Relaxed structures from a DFT study of Al(C2H5)3 adsorbed on Al-terminated θ-CuAl2(001) precovered with 15.7 Al per nm²

They can include metastable forms and reference structures, such as a clean host or a free molecule. Learned potentials proposed many of the starting structures, and made any amorphous part.

A slab (Al88C6Cu24H15), relaxed in rev-vdW-DF2 with the first 48 atoms held:
133
Lattice="12.0884 0 0 0 12.0884 0 0 0 27.5" pbc="T T F"
Al 3.979 0.957 6
Al 10.023 0.957 6
Al 0.957 2.065 6
Al 7.001 2.065 6
Al 5.088 3.979 6
Al 11.132 3.979 6
Al 2.065 5.088 6
Al 8.11 5.088 6
Al 3.979 7.001 6
Al 10.023 7.001 6
Al 0.957 8.11 6
Al 7.001 8.11 6
Al 5.088 10.023 6
Al 11.132 10.023 6
Al 2.065 11.132 6
Al 8.11 11.132 6
Cu 0 0 7.218
Cu 6.044 0 7.218
Cu 3.022 3.022 7.218
Cu 9.066 3.022 7.218
Cu 0 6.044 7.218
Cu 6.044 6.044 7.218
Cu 3.022 9.066 7.218
Cu 9.066 9.066 7.218
Al 2.065 0.957 8.435
Al 8.11 0.957 8.435
Al 5.088 2.065 8.435
Al 11.132 2.065 8.435
Al 0.957 3.979 8.435
Al 7.001 3.979 8.435
Al 3.979 5.088 8.435
Al 10.023 5.088 8.435
Al 2.065 7.001 8.435
Al 8.11 7.001 8.435
Al 5.088 8.11 8.435
Al 11.132 8.11 8.435
Al 0.957 10.023 8.435
Al 7.001 10.023 8.435
Al 3.979 11.132 8.435
Al 10.023 11.132 8.435
Cu 0 0 9.653
Cu 6.044 0 9.653
Cu 3.022 3.022 9.653
Cu 9.066 3.022 9.653
Cu 0 6.044 9.653
Cu 6.044 6.044 9.653
Cu 3.022 9.066 9.653
Cu 9.066 9.066 9.653
Al 9.995 0.931 10.826
Al 3.957 0.962 10.774
Al 0.932 2.087 10.797
Al 7.007 2.056 10.812
Al 5.045 4.028 10.835
Al 11.144 3.96 10.812
Al 2.087 5.111 10.849
Al 8.108 5.1 10.781
Al 10.012 6.986 10.771
Al 1.011 8.062 10.836
Al 6.991 8.128 10.832
Al 5.117 10.006 10.827
Al 11.121 10.028 10.813
Al 2.07 11.149 10.774
Al 3.973 7.004 10.875
Al 8.108 11.137 10.857
Cu 6.06 0.005 12.146
Cu 9.054 3.014 12.112
Cu 2.993 3.065 12.121
Cu 0.027 6.005 12.121
Cu 6.024 6.063 12.127
Cu 9.079 9.101 12.136
Cu 12.048 12.073 12.131
Cu 3.054 9.076 12.15
Al 5.099 2.131 12.974
Al 6.971 3.945 13.003
Al 11.187 8.098 12.975
Al 0.908 9.96 12.965
Al 3.882 11.254 13.007
Al 11.1 2.084 13.141
Al 9.995 5.102 13.072
Al 8.109 7.016 13.092
Al 1.897 1.093 13.172
Al 8.131 0.989 13.346
Al 0.976 4.019 13.308
Al 3.945 5.168 13.318
Al 5.098 8.115 13.26
Al 7.054 10.075 13.277
Al 9.987 11.166 13.339
Al 2.066 7.005 13.374
Al 5.848 0.197 14.758
Al 3.165 2.881 14.767
Al 6.269 5.836 14.814
Al 11.854 6.13 14.802
Al 9.338 8.834 14.811
Al 2.853 9.326 14.778
Al 8.928 3.313 14.874
Al 0.257 11.753 14.891
Al 0.07 8.948 15.348
Al 3.047 0.091 15.402
Al 5.965 3.074 15.353
Al 10.019 0.917 15.488
Al 0.32 2.373 15.457
Al 9.085 6.054 15.473
Al 6.755 8.455 15.479
Al 4.356 7.427 15.908
Al 7.87 10.913 15.881
Al 1.516 4.568 16.175
Al 4.197 4.814 16.328
Al 1.756 7.232 16.388
Al 4.899 10.28 16.4
Al 7.637 1.439 16.519
Al 10.462 10.593 16.553
H 0.304 0.847 18.1
H 5.063 1.812 18.127
Al 3.33 11.996 18.068
H 1.236 10.514 18.221
H 4.502 9.111 18.446
C 4.766 10.185 18.516
H 6.914 9.762 18.594
H 2.792 2.939 18.693
C 4.361 1.402 18.877
C 1.619 11.338 18.853
C 0.533 0.32 19.043
C 6.162 10.357 19.135
H 6.498 11.404 19.107
H 4.021 10.506 19.275
C 3.489 2.533 19.447
H 11.67 11.98 19.404
H 5 0.991 19.681
H 0.84 1.089 19.768
H 4.095 3.38 19.809
H 1.846 10.872 19.832
H 6.174 10.025 20.186
H 2.877 2.186 20.294

A slab (Al88C6Cu24H15), relaxed in rev-vdW-DF2 with the first 48 atoms held:
133
Lattice="12.0884 0 0 0 12.0884 0 0 0 27.5" pbc="T T F"
Al 3.979 0.957 6
Al 10.023 0.957 6
Al 0.957 2.065 6
Al 7.001 2.065 6
Al 5.088 3.979 6
Al 11.132 3.979 6
Al 2.065 5.088 6
Al 8.11 5.088 6
Al 3.979 7.001 6
Al 10.023 7.001 6
Al 0.957 8.11 6
Al 7.001 8.11 6
Al 5.088 10.023 6
Al 11.132 10.023 6
Al 2.065 11.132 6
Al 8.11 11.132 6
Cu 0 0 7.218
Cu 6.044 0 7.218
Cu 3.022 3.022 7.218
Cu 9.066 3.022 7.218
Cu 0 6.044 7.218
Cu 6.044 6.044 7.218
Cu 3.022 9.066 7.218
Cu 9.066 9.066 7.218
Al 2.065 0.957 8.435
Al 8.11 0.957 8.435
Al 5.088 2.065 8.435
Al 11.132 2.065 8.435
Al 0.957 3.979 8.435
Al 7.001 3.979 8.435
Al 3.979 5.088 8.435
Al 10.023 5.088 8.435
Al 2.065 7.001 8.435
Al 8.11 7.001 8.435
Al 5.088 8.11 8.435
Al 11.132 8.11 8.435
Al 0.957 10.023 8.435
Al 7.001 10.023 8.435
Al 3.979 11.132 8.435
Al 10.023 11.132 8.435
Cu 0 0 9.653
Cu 6.044 0 9.653
Cu 3.022 3.022 9.653
Cu 9.066 3.022 9.653
Cu 0 6.044 9.653
Cu 6.044 6.044 9.653
Cu 3.022 9.066 9.653
Cu 9.066 9.066 9.653
Al 3.955 0.949 10.784
Al 9.993 0.923 10.81
Al 0.969 2.052 10.847
Al 7.002 2.065 10.805
Al 11.178 3.929 10.777
Al 5.038 4.033 10.84
Al 8.114 5.098 10.764
Al 10.018 6.989 10.767
Al 0.998 8.082 10.842
Al 6.972 8.146 10.812
Al 11.117 10.031 10.823
Al 2.068 11.135 10.801
Al 2.095 5.097 10.854
Al 3.973 7.011 10.883
Al 5.098 10.019 10.851
Al 8.106 11.127 10.868
Cu 6.079 0.02 12.142
Cu 2.991 3.01 12.131
Cu 9.063 2.993 12.11
Cu 0.04 6.003 12.116
Cu 6.025 6.088 12.135
Cu 12.06 12.085 12.068
Cu 3.012 9.071 12.152
Cu 9.059 9.104 12.16
Al 5.112 2.15 12.968
Al 6.979 3.961 12.988
Al 10.059 5.036 13.046
Al 8.158 6.966 13.016
Al 11.196 8.121 12.963
Al 11.129 2.043 13.131
Al 0.884 10.057 13.065
Al 3.927 11.209 13.064
Al 8.215 0.893 13.279
Al 1.891 0.973 13.267
Al 0.992 3.973 13.299
Al 3.936 5.097 13.315
Al 2.107 6.987 13.318
Al 5.08 8.142 13.291
Al 7.042 10.084 13.326
Al 10.161 11.131 13.404
Al 5.922 0.295 14.749
Al 6.236 5.886 14.747
Al 11.915 6.102 14.745
Al 3.186 2.788 14.802
Al 8.95 3.212 14.782
Al 9.237 8.861 14.768
Al 2.805 9.289 14.814
Al 9.112 5.975 15.336
Al 0.391 2.266 15.441
Al 6.01 3.123 15.368
Al 0.011 8.845 15.369
Al 0.548 11.609 15.364
Al 10.111 0.852 15.464
Al 5.364 9.878 15.557
Al 3.255 12.071 15.554
Al 4.455 7.433 15.966
Al 7.845 10.853 16.012
Al 1.491 4.491 16.182
Al 4.16 4.816 16.274
Al 1.822 7.152 16.316
Al 7.234 7.908 16.384
Al 7.703 1.429 16.475
Al 10.449 10.543 16.566
H 9.978 3.419 17.962
Al 8.999 6.328 17.979
H 10.918 8.075 18.161
H 7.543 4.198 18.32
H 11.502 6.431 18.359
C 7.361 7.836 18.516
H 7.275 8.941 18.452
C 10.69 7.118 18.667
H 5.194 7.642 18.741
C 8.391 4.656 18.86
C 9.564 3.664 18.956
H 6.074 6.152 19.114
C 6.115 7.247 19.197
H 8.219 7.787 19.223
H 9.27 2.708 19.423
H 10.397 4.073 19.551
H 8.016 4.889 19.874
C 10.72 7.307 20.192
H 6.088 7.506 20.267
H 11.703 7.656 20.549
H 9.981 8.054 20.53
H 10.496 6.37 20.727

A slab (Al88C6Cu24H15), relaxed in rev-vdW-DF2 with the first 48 atoms held:
133
Lattice="12.0884 0 0 0 12.0884 0 0 0 27.5" pbc="T T F"
Al 3.979 0.957 6
Al 10.023 0.957 6
Al 0.957 2.065 6
Al 7.001 2.065 6
Al 5.088 3.979 6
Al 11.132 3.979 6
Al 2.065 5.088 6
Al 8.11 5.088 6
Al 3.979 7.001 6
Al 10.023 7.001 6
Al 0.957 8.11 6
Al 7.001 8.11 6
Al 5.088 10.023 6
Al 11.132 10.023 6
Al 2.065 11.132 6
Al 8.11 11.132 6
Cu 0 0 7.218
Cu 6.044 0 7.218
Cu 3.022 3.022 7.218
Cu 9.066 3.022 7.218
Cu 0 6.044 7.218
Cu 6.044 6.044 7.218
Cu 3.022 9.066 7.218
Cu 9.066 9.066 7.218
Al 2.065 0.957 8.435
Al 8.11 0.957 8.435
Al 5.088 2.065 8.435
Al 11.132 2.065 8.435
Al 0.957 3.979 8.435
Al 7.001 3.979 8.435
Al 3.979 5.088 8.435
Al 10.023 5.088 8.435
Al 2.065 7.001 8.435
Al 8.11 7.001 8.435
Al 5.088 8.11 8.435
Al 11.132 8.11 8.435
Al 0.957 10.023 8.435
Al 7.001 10.023 8.435
Al 3.979 11.132 8.435
Al 10.023 11.132 8.435
Cu 0 0 9.653
Cu 6.044 0 9.653
Cu 3.022 3.022 9.653
Cu 9.066 3.022 9.653
Cu 0 6.044 9.653
Cu 6.044 6.044 9.653
Cu 3.022 9.066 9.653
Cu 9.066 9.066 9.653
Al 9.989 0.929 10.816
Al 3.957 0.962 10.777
Al 0.94 2.074 10.818
Al 6.998 2.063 10.811
Al 11.147 3.946 10.809
Al 5.037 4.032 10.849
Al 8.094 5.096 10.784
Al 10.005 6.982 10.765
Al 1.008 8.066 10.836
Al 6.988 8.132 10.827
Al 5.112 10.008 10.835
Al 11.129 10.025 10.808
Al 2.062 11.139 10.788
Al 2.084 5.104 10.858
Al 3.971 7.009 10.869
Al 8.107 11.135 10.856
Cu 6.06 0.009 12.142
Cu 2.984 3.036 12.129
Cu 9.043 3.002 12.113
Cu 0.01 5.988 12.111
Cu 9.092 9.106 12.129
Cu 12.04 12.07 12.107
Cu 5.998 6.079 12.151
Cu 3.041 9.065 12.161
Al 5.106 2.136 12.982
Al 6.974 3.956 13.02
Al 9.962 5.105 13.047
Al 11.207 8.102 12.953
Al 0.905 9.999 13.017
Al 3.862 11.264 12.995
Al 11.08 2.051 13.14
Al 8.1 7.028 13.085
Al 1.857 1.06 13.216
Al 8.128 0.97 13.342
Al 0.957 3.98 13.294
Al 3.906 5.127 13.305
Al 2.039 6.994 13.327
Al 5.099 8.159 13.29
Al 7.077 10.092 13.279
Al 10.039 11.173 13.342
Al 5.834 0.18 14.754
Al 3.161 2.815 14.8
Al 6.216 5.856 14.805
Al 11.83 6.096 14.767
Al 9.364 8.848 14.783
Al 2.864 9.331 14.8
Al 8.948 3.287 14.868
Al 0.359 11.693 15.107
Al 0.302 2.329 15.449
Al 5.956 3.088 15.372
Al 0.045 8.91 15.361
Al 3.105 0.037 15.461
Al 10.029 0.869 15.48
Al 9.068 6.043 15.454
Al 6.821 8.432 15.451
Al 7.84 10.869 15.925
Al 4.383 7.5 16.025
Al 1.472 4.515 16.172
Al 1.761 7.16 16.247
Al 4.135 4.84 16.271
Al 7.633 1.419 16.489
Al 4.979 10.23 16.463
Al 10.447 10.562 16.608
H 7.014 5.971 18.023
H 3.309 0.051 18.328
H 5.693 11.48 18.321
Al 4.954 8.367 18.53
H 7.544 8.425 18.549
C 4.936 10.696 18.536
C 3.629 11.345 19.019
H 3.101 5.886 19.118
C 7.093 6.355 19.054
C 6.785 7.86 19.122
H 2.803 10.624 19.086
H 2.453 8.36 19.205
H 8.112 6.12 19.405
H 5.446 10.206 19.397
H 6.392 5.764 19.666
C 3.378 7.992 19.684
C 3.225 6.501 20.026
H 3.756 11.805 20.012
H 6.888 8.212 20.168
H 4.106 6.111 20.56
H 3.491 8.581 20.614
H 2.347 6.309 20.665

A slab (Al88C6Cu24H15), relaxed in rev-vdW-DF2 with the first 48 atoms held:
133
Lattice="12.0884 0 0 0 12.0884 0 0 0 27.5" pbc="T T F"
Al 3.979 0.957 6
Al 10.023 0.957 6
Al 0.957 2.065 6
Al 7.001 2.065 6
Al 5.088 3.979 6
Al 11.132 3.979 6
Al 2.065 5.088 6
Al 8.11 5.088 6
Al 3.979 7.001 6
Al 10.023 7.001 6
Al 0.957 8.11 6
Al 7.001 8.11 6
Al 5.088 10.023 6
Al 11.132 10.023 6
Al 2.065 11.132 6
Al 8.11 11.132 6
Cu 0 0 7.218
Cu 6.044 0 7.218
Cu 3.022 3.022 7.218
Cu 9.066 3.022 7.218
Cu 0 6.044 7.218
Cu 6.044 6.044 7.218
Cu 3.022 9.066 7.218
Cu 9.066 9.066 7.218
Al 2.065 0.957 8.435
Al 8.11 0.957 8.435
Al 5.088 2.065 8.435
Al 11.132 2.065 8.435
Al 0.957 3.979 8.435
Al 7.001 3.979 8.435
Al 3.979 5.088 8.435
Al 10.023 5.088 8.435
Al 2.065 7.001 8.435
Al 8.11 7.001 8.435
Al 5.088 8.11 8.435
Al 11.132 8.11 8.435
Al 0.957 10.023 8.435
Al 7.001 10.023 8.435
Al 3.979 11.132 8.435
Al 10.023 11.132 8.435
Cu 0 0 9.653
Cu 6.044 0 9.653
Cu 3.022 3.022 9.653
Cu 9.066 3.022 9.653
Cu 0 6.044 9.653
Cu 6.044 6.044 9.653
Cu 3.022 9.066 9.653
Cu 9.066 9.066 9.653
Al 3.955 0.949 10.785
Al 9.995 0.923 10.812
Al 0.968 2.05 10.848
Al 7.003 2.065 10.804
Al 11.179 3.926 10.776
Al 5.039 4.033 10.838
Al 8.114 5.098 10.762
Al 10.019 6.988 10.765
Al 0.999 8.082 10.84
Al 6.97 8.146 10.809
Al 11.117 10.031 10.825
Al 2.069 11.134 10.802
Al 2.093 5.095 10.856
Al 3.971 7.01 10.881
Al 5.099 10.021 10.85
Al 8.107 11.128 10.867
Cu 6.078 0.025 12.141
Cu 2.99 3.01 12.131
Cu 9.063 2.987 12.11
Cu 0.038 5.999 12.116
Cu 6.021 6.087 12.131
Cu 12.059 12.081 12.075
Cu 3.018 9.069 12.152
Cu 9.06 9.1 12.16
Al 5.116 2.157 12.966
Al 6.985 3.967 12.989
Al 10.056 5.032 13.043
Al 8.154 6.962 13.008
Al 11.201 8.12 12.961
Al 11.123 2.034 13.141
Al 0.892 10.05 13.062
Al 3.93 11.209 13.066
Al 8.211 0.889 13.292
Al 1.895 0.973 13.265
Al 0.99 3.968 13.299
Al 3.932 5.096 13.313
Al 2.104 6.988 13.316
Al 5.083 8.142 13.293
Al 7.043 10.089 13.313
Al 10.155 11.13 13.414
Al 6.23 5.895 14.741
Al 11.912 6.101 14.742
Al 5.908 0.311 14.758
Al 3.188 2.787 14.804
Al 8.956 3.209 14.784
Al 9.246 8.854 14.763
Al 2.82 9.285 14.815
Al 9.105 5.976 15.325
Al 0.53 11.614 15.343
Al 0.388 2.269 15.449
Al 6.009 3.134 15.362
Al 0.022 8.845 15.368
Al 10.111 0.853 15.493
Al 5.39 9.882 15.548
Al 3.243 12.067 15.553
Al 4.475 7.441 15.986
Al 7.871 10.892 15.961
Al 1.494 4.495 16.172
Al 4.159 4.823 16.275
Al 1.835 7.15 16.306
Al 7.258 7.918 16.382
Al 7.699 1.45 16.493
Al 10.453 10.526 16.58
H 11.081 7.492 17.934
Al 8.87 6.178 17.972
H 8.402 3.737 18.367
H 6.873 4.593 18.389
H 7.625 9.029 18.44
H 11.31 5.854 18.517
C 7.455 7.935 18.503
C 10.662 6.745 18.634
H 5.296 8.205 18.723
C 7.908 4.641 18.774
H 5.848 6.575 19.14
C 6.115 7.64 19.194
H 8.274 7.683 19.215
C 10.758 7.277 20.073
H 10.188 8.212 20.203
C 7.92 4.583 20.311
H 6.144 7.929 20.257
H 11.799 7.504 20.359
H 7.382 3.7 20.695
H 8.947 4.531 20.703
H 7.446 5.468 20.764
H 10.371 6.556 20.809

A slab (Al88C6Cu24H15), relaxed in rev-vdW-DF2 with the first 48 atoms held:
133
Lattice="12.0884 0 0 0 12.0884 0 0 0 27.5" pbc="T T F"
Al 3.979 0.957 6
Al 10.023 0.957 6
Al 0.957 2.065 6
Al 7.001 2.065 6
Al 5.088 3.979 6
Al 11.132 3.979 6
Al 2.065 5.088 6
Al 8.11 5.088 6
Al 3.979 7.001 6
Al 10.023 7.001 6
Al 0.957 8.11 6
Al 7.001 8.11 6
Al 5.088 10.023 6
Al 11.132 10.023 6
Al 2.065 11.132 6
Al 8.11 11.132 6
Cu 0 0 7.218
Cu 6.044 0 7.218
Cu 3.022 3.022 7.218
Cu 9.066 3.022 7.218
Cu 0 6.044 7.218
Cu 6.044 6.044 7.218
Cu 3.022 9.066 7.218
Cu 9.066 9.066 7.218
Al 2.065 0.957 8.435
Al 8.11 0.957 8.435
Al 5.088 2.065 8.435
Al 11.132 2.065 8.435
Al 0.957 3.979 8.435
Al 7.001 3.979 8.435
Al 3.979 5.088 8.435
Al 10.023 5.088 8.435
Al 2.065 7.001 8.435
Al 8.11 7.001 8.435
Al 5.088 8.11 8.435
Al 11.132 8.11 8.435
Al 0.957 10.023 8.435
Al 7.001 10.023 8.435
Al 3.979 11.132 8.435
Al 10.023 11.132 8.435
Cu 0 0 9.653
Cu 6.044 0 9.653
Cu 3.022 3.022 9.653
Cu 9.066 3.022 9.653
Cu 0 6.044 9.653
Cu 6.044 6.044 9.653
Cu 3.022 9.066 9.653
Cu 9.066 9.066 9.653
Al 9.994 0.932 10.825
Al 3.96 0.965 10.776
Al 0.929 2.088 10.794
Al 7.005 2.058 10.817
Al 5.046 4.03 10.838
Al 11.141 3.959 10.815
Al 8.103 5.099 10.785
Al 10.009 6.983 10.77
Al 1.01 8.059 10.832
Al 6.994 8.128 10.833
Al 5.121 10.002 10.823
Al 11.125 10.026 10.809
Al 2.071 11.149 10.77
Al 2.085 5.11 10.85
Al 3.975 7.005 10.876
Al 8.109 11.136 10.856
Cu 9.049 3.013 12.115
Cu 2.99 3.064 12.122
Cu 0.021 5.998 12.121
Cu 6.021 6.072 12.132
Cu 3.055 9.069 12.14
Cu 9.088 9.101 12.134
Cu 12.045 12.07 12.127
Cu 6.061 0.004 12.151
Al 5.099 2.134 12.979
Al 6.969 3.953 13.014
Al 11.194 8.094 12.972
Al 0.914 9.959 12.96
Al 3.885 11.242 12.994
Al 11.087 2.07 13.15
Al 9.984 5.104 13.072
Al 8.105 7.025 13.098
Al 1.898 1.086 13.159
Al 0.963 4.005 13.307
Al 3.94 5.166 13.305
Al 5.099 8.124 13.28
Al 7.066 10.074 13.28
Al 9.983 11.173 13.337
Al 8.127 0.991 13.357
Al 2.055 7 13.354
Al 5.849 0.189 14.757
Al 3.155 2.881 14.763
Al 6.249 5.859 14.816
Al 11.848 6.119 14.803
Al 9.364 8.837 14.809
Al 2.862 9.313 14.762
Al 8.931 3.311 14.882
Al 0.247 11.752 14.88
Al 0.087 8.943 15.348
Al 3.032 0.065 15.368
Al 5.949 3.094 15.361
Al 10.012 0.912 15.509
Al 0.308 2.36 15.464
Al 9.073 6.056 15.476
Al 6.797 8.467 15.498
Al 7.902 10.92 15.889
Al 4.389 7.493 15.964
Al 1.492 4.545 16.198
Al 4.162 4.855 16.305
Al 1.782 7.205 16.338
Al 4.907 10.294 16.398
Al 7.617 1.443 16.521
Al 10.488 10.588 16.565
Al 3.285 11.985 18.018
H 4.868 1.947 18.093
H 0.278 0.624 18.249
H 3.197 2.394 18.403
H 1.298 10.349 18.37
H 6.062 10.529 18.421
C 4.958 10.466 18.517
C 3.972 1.648 18.667
H 5.033 8.292 18.736
C 1.717 11.196 18.942
C 0.637 0.175 19.192
H 3.47 8.99 19.188
C 4.556 9.159 19.218
H 4.807 11.311 19.226
H 11.84 11.852 19.705
H 1.017 1.003 19.811
H 2.048 10.773 19.909
C 4.263 1.71 20.175
H 4.87 9.161 20.274
H 5.095 1.043 20.461
H 4.55 2.724 20.501
H 3.389 1.412 20.776
